Relaxed structures from a DFT study of perovskite SrSnO3; (001) film at 0% biaxial strain

They can include metastable forms, forms that only their symmetry keeps from distorting, and reference structures, such as a clean host or a free molecule. Many lattices were held, and may come from another functional. Learned potentials proposed many of the starting structures, and made any amorphous part.

A crystal, started in the perovskite structure (SrSnO3), relaxed in PBEsol while clamped as a (001) film:
{"group": "P2_1/m", "cell": {"a": 5.705, "b": 8.088, "c": 5.736, "beta": 90.02}, "sites": [["O", "2e", 0.0738, 0.75, 0.018], ["O", "2e", 0.4262, 0.75, 0.5178], ["O", "4f", 0.2131, 0.0392, 0.2862], ["O", "4f", 0.2869, 0.0391, 0.7862], ["Sn", "2a", 0, 0, 0], ["Sn", "2d", 0.5, 0, 0.5], ["Sr", "2e", 0.0074, 0.25, 0.5331], ["Sr", "2e", 0.4927, 0.25, 0.0331]]}

A crystal, started in the perovskite structure (SrSnO3), relaxed in r2SCAN+rVV10 while clamped as a (001) film:
{"group": "P2_1/m", "cell": {"a": 5.708, "b": 8.075, "c": 5.713, "beta": 90.01}, "sites": [["O", "2e", 0.0677, 0.75, 0.0133], ["O", "2e", 0.4323, 0.75, 0.5131], ["O", "4f", 0.2167, 0.0357, 0.283], ["O", "4f", 0.2833, 0.0356, 0.783], ["Sn", "2a", 0, 0, 0], ["Sn", "2d", 0.5, 0, 0.5], ["Sr", "2e", 0.0055, 0.25, 0.5269], ["Sr", "2e", 0.4945, 0.25, 0.0269]]}

A crystal, started in the perovskite structure (SrSnO3), relaxed in LDA while clamped as a (001) film:
{"group": "P2_1/m", "cell": {"a": 5.65, "b": 8.012, "c": 5.682, "beta": 90.02}, "sites": [["O", "2e", 0.0743, 0.75, 0.018], ["O", "2e", 0.4257, 0.75, 0.5178], ["O", "4f", 0.2129, 0.0395, 0.2864], ["O", "4f", 0.2871, 0.0394, 0.7864], ["Sn", "2a", 0, 0, 0], ["Sn", "2d", 0.5, 0, 0.5], ["Sr", "2e", 0.0076, 0.25, 0.5339], ["Sr", "2e", 0.4924, 0.25, 0.0339]]}
